Relaxed crystal structures

RbYS4 (P4/nbm), relaxed in r2SCAN+rVV10:
{"group": "P4/nbm", "origin": 2, "cell": {"a": 5.928, "c": 8.168}, "sites": [["Rb", "2a", 0.25, 0.25, 0], ["Y", "2b", 0.25, 0.25, 0.5], ["S", "8m", 0.1245, 0.8755, 0.3017]]}

RbAg3S2 (C2/m), relaxed in r2SCAN+rVV10:
{"group": "C2/m", "cell": {"a": 15.941, "b": 4.261, "c": 8.731, "beta": 114.22}, "sites": [["Rb", "4i", 0.8662, 0, 0.9577], ["Ag", "4i", 0.9408, 0, 0.5962], ["Ag", "4i", 0.5965, 0, 0.6512], ["Ag", "4i", 0.3111, 0, 0.5828], ["S", "4i", 0.1975, 0, 0.7062], ["S", "4i", 0.4807, 0, 0.7784]]}

RbBiS2 (R-3m), relaxed in r2SCAN+rVV10:
{"group": "R-3m", "cell": {"a": 4.132, "c": 23.007}, "sites": [["Rb", "3a", 0, 0, 0], ["Bi", "3b", 0, 0, 0.5], ["S", "6c", 0, 0, 0.2345]]}

RbAg5S3 (P4/nbm), relaxed in r2SCAN+rVV10:
{"group": "P4/nbm", "origin": 2, "cell": {"a": 5.772, "c": 11.09}, "sites": [["Rb", "2c", 0.75, 0.25, 0], ["Ag", "8m", 0.9358, 0.0642, 0.3069], ["Ag", "2b", 0.25, 0.25, 0.5], ["S", "2d", 0.75, 0.25, 0.5], ["S", "4g", 0.25, 0.25, 0.1751]]}

RbTl3S4 (P4/mcc), relaxed in r2SCAN+rVV10:
{"group": "P4/mcc", "cell": {"a": 7.854, "c": 6.903}, "sites": [["Rb", "2a", 0, 0, 0.25], ["Tl", "2c", 0.5, 0.5, 0.25], ["Tl", "4f", 0, 0.5, 0.25], ["S", "8m", 0.1743, 0.6686, 0]]}

Tl5YS4 (R3m), relaxed in r2SCAN+rVV10:
{"group": "R3m", "cell": {"a": 4.056, "c": 59.507}, "sites": [["Tl", "3a", 0, 0, 0], ["S", "3a", 0, 0, 0.6986], ["Y", "3a", 0, 0, 0.3926], ["S", "3a", 0, 0, 0.0813], ["Tl", "3a", 0, 0, 0.7929], ["S", "3a", 0, 0, 0.4908], ["Tl", "3a", 0, 0, 0.1839], ["Tl", "3a", 0, 0, 0.8962], ["S", "3a", 0, 0, 0.5936], ["Tl", "3a", 0, 0, 0.2869]]}

Tl5YS4 (P2/m), relaxed in r2SCAN+rVV10:
{"group": "P2/m", "cell": {"a": 7.526, "b": 4.055, "c": 9.643, "beta": 107.9}, "sites": [["Y", "1a", 0, 0, 0], ["Tl", "1e", 0.5, 0.5, 0], ["Tl", "2m", 0.7742, 0, 0.3434], ["Tl", "2n", 0.287, 0.5, 0.3695], ["S", "2m", 0.363, 0, 0.1933], ["S", "2n", 0.9161, 0.5, 0.1649]]}

Rb2Tl8S5 (I422), relaxed in r2SCAN+rVV10:
{"group": "I422", "cell": {"a": 8.36, "c": 12.761}, "sites": [["Rb", "4e", 0, 0, 0.3281], ["Tl", "16k", 0.1791, 0.6107, 0.3921], ["S", "2a", 0, 0, 0], ["S", "8j", 0.3346, 0.8346, 0.25]]}

Rb2Tl8S5 (I422), relaxed in PBEsol:
{"group": "I422", "cell": {"a": 8.313, "c": 12.77}, "sites": [["Rb", "4e", 0, 0, 0.3279], ["Tl", "16k", 0.18, 0.6065, 0.3911], ["S", "2a", 0, 0, 0], ["S", "8j", 0.3328, 0.8328, 0.25]]}

RbTl4S3 (I422), relaxed in PBEsol:
{"group": "I422", "cell": {"a": 8.397, "c": 13.435}, "sites": [["Rb", "4e", 0, 0, 0.3286], ["Tl", "16k", 0.1705, 0.6044, 0.3837], ["S", "4e", 0, 0, 0.0768], ["S", "8j", 0.3318, 0.8318, 0.25]]}

Rb3Tl7S5 (P1), relaxed in PBEsol:
{"group": "P1", "cell": {"a": 8.336, "b": 8.507, "c": 8.89, "alpha": 60.14, "beta": 61.39, "gamma": 89.01}, "sites": [["Rb", "1a", 0.672, 0.672, 0.656], ["Rb", "1a", 0.3052, 0.3104, 0.3837], ["Rb", "1a", 0.7687, 0.1875, 0.8218], ["Tl", "1a", 0.3998, -0.0341, 0.8248], ["Tl", "1a", 0.0061, 0.7554, 0.788], ["Tl", "1a", 0.1985, 0.3841, 0.8308], ["Tl", "1a", 0.2133, 1.0003, 0.2314], ["Tl", "1a", 0.5269, 0.7473, 0.2862], ["Tl", "1a", 0.9873, 0.5831, 0.2392], ["Tl", "1a", 0.7718, 0.2097, 0.2671], ["S", "1a", -0.0016, 0.9814, 0.0418], ["S", "1a", 0.0899, 0.5904, 0.5161], ["S", "1a", 0.4082, 0.9127, 0.5281], ["S", "1a", 0.9203, 0.0546, 0.5114], ["S", "1a", 0.5631, 0.3836, 0.5461]]}

Rb2Tl8S5 (P1), relaxed in PBEsol:
{"group": "P1", "cell": {"a": 8.269, "b": 8.481, "c": 8.727, "alpha": 60.22, "beta": 61.14, "gamma": 88.75}, "sites": [["Tl", "1a", 0.703, 0.703, 0.594], ["Rb", "1a", 0.3026, 0.3055, 0.3678], ["Rb", "1a", 0.7518, 0.2158, 0.8298], ["Tl", "1a", 0.4409, 0.9616, 0.7935], ["Tl", "1a", -0.0222, 0.744, 0.7889], ["Tl", "1a", 0.2425, 0.4413, 0.7951], ["Tl", "1a", 0.2047, -0.0027, 0.2185], ["Tl", "1a", 0.5501, 0.7448, 0.2423], ["Tl", "1a", 0.9963, 0.5774, 0.2254], ["Tl", "1a", 0.7775, 0.2099, 0.2397], ["S", "1a", 0.9254, 0.9283, 0.1369], ["S", "1a", 0.0925, 0.5933, 0.5114], ["S", "1a", 0.4003, 0.8961, 0.5236], ["S", "1a", 0.89, 0.0516, 0.5268], ["S", "1a", 0.5673, 0.3846, 0.524]]}

Rb2Tl8S5 (P1), relaxed in r2SCAN+rVV10:
{"group": "P1", "cell": {"a": 8.318, "b": 8.535, "c": 8.75, "alpha": 60.03, "beta": 61.07, "gamma": 88.75}, "sites": [["Tl", "1a", 0.703, 0.703, 0.594], ["Rb", "1a", 0.3064, 0.3114, 0.3567], ["Rb", "1a", 0.7517, 0.2158, 0.8255], ["Tl", "1a", 0.4378, 0.9614, 0.7916], ["Tl", "1a", 0.9787, 0.7484, 0.7861], ["Tl", "1a", 0.2416, 0.4401, 0.7934], ["Tl", "1a", 0.2086, 1.0011, 0.2129], ["Tl", "1a", 0.5551, 0.7453, 0.2333], ["Tl", "1a", 0.9997, 0.5781, 0.2215], ["Tl", "1a", 0.777, 0.2123, 0.2319], ["S", "1a", 0.9294, 0.9307, 0.1293], ["S", "1a", 0.0933, 0.5951, 0.5077], ["S", "1a", 0.4021, 0.8999, 0.5176], ["S", "1a", 0.8924, 0.0548, 0.5185], ["S", "1a", 0.567, 0.3868, 0.52]]}

Rb2Tl8S5 (C2), relaxed in r2SCAN+rVV10:
{"group": "I2", "cell": {"a": 8.395, "b": 13.129, "c": 8.173, "beta": 87.7}, "sites": [["Rb", "4c", 0.6423, 0.405, 0.1741], ["Tl", "4c", 0.1569, 0.3805, 0.3713], ["Tl", "4c", 0.6349, 0.6022, 0.8275], ["Tl", "4c", 0.169, 0.6089, 0.6118], ["Tl", "2a", 0, 0.2745, 0], ["Tl", "2a", 0, 0.664, 0], ["S", "2a", 0, 0.0542, 0], ["S", "4c", 0.8395, 0.2371, 0.3499], ["S", "4c", 0.3364, 0.2452, 0.1694]]}

Rb2Tl8S5 (C2/m), relaxed in r2SCAN+rVV10:
{"group": "C2/m", "cell": {"a": 34.747, "b": 4.212, "c": 6.534, "beta": 82.73}, "sites": [["Rb", "4i", 0.0684, 0, 0.284], ["Tl", "4i", 0.2473, 0, 0.2852], ["Tl", "4i", 0.4612, 0, 0.2426], ["Tl", "4i", 0.669, 0, 0.1889], ["Tl", "4i", 0.8595, 0, 0.315], ["S", "2a", 0, 0, 0], ["S", "4i", 0.2046, 0, -0.0846], ["S", "4i", 0.3943, 0, 0.0479]]}

Rb2Tl8S5 (C2/m), relaxed in r2SCAN+rVV10:
{"group": "C2/m", "cell": {"a": 36.001, "b": 4.101, "c": 11.503, "beta": 34.16}, "sites": [["Rb", "4i", -0.009, 0, 0.2973], ["Tl", "4i", 0.1943, 0, 0.27], ["Tl", "4i", 0.3994, 0, 0.2489], ["Tl", "4i", 0.6076, 0, 0.2252], ["Tl", "4i", 0.7893, 0, 0.2883], ["S", "2a", 0, 0, 0], ["S", "4i", 0.2061, 0, -0.0143], ["S", "4i", 0.3887, 0, 0.0227]]}
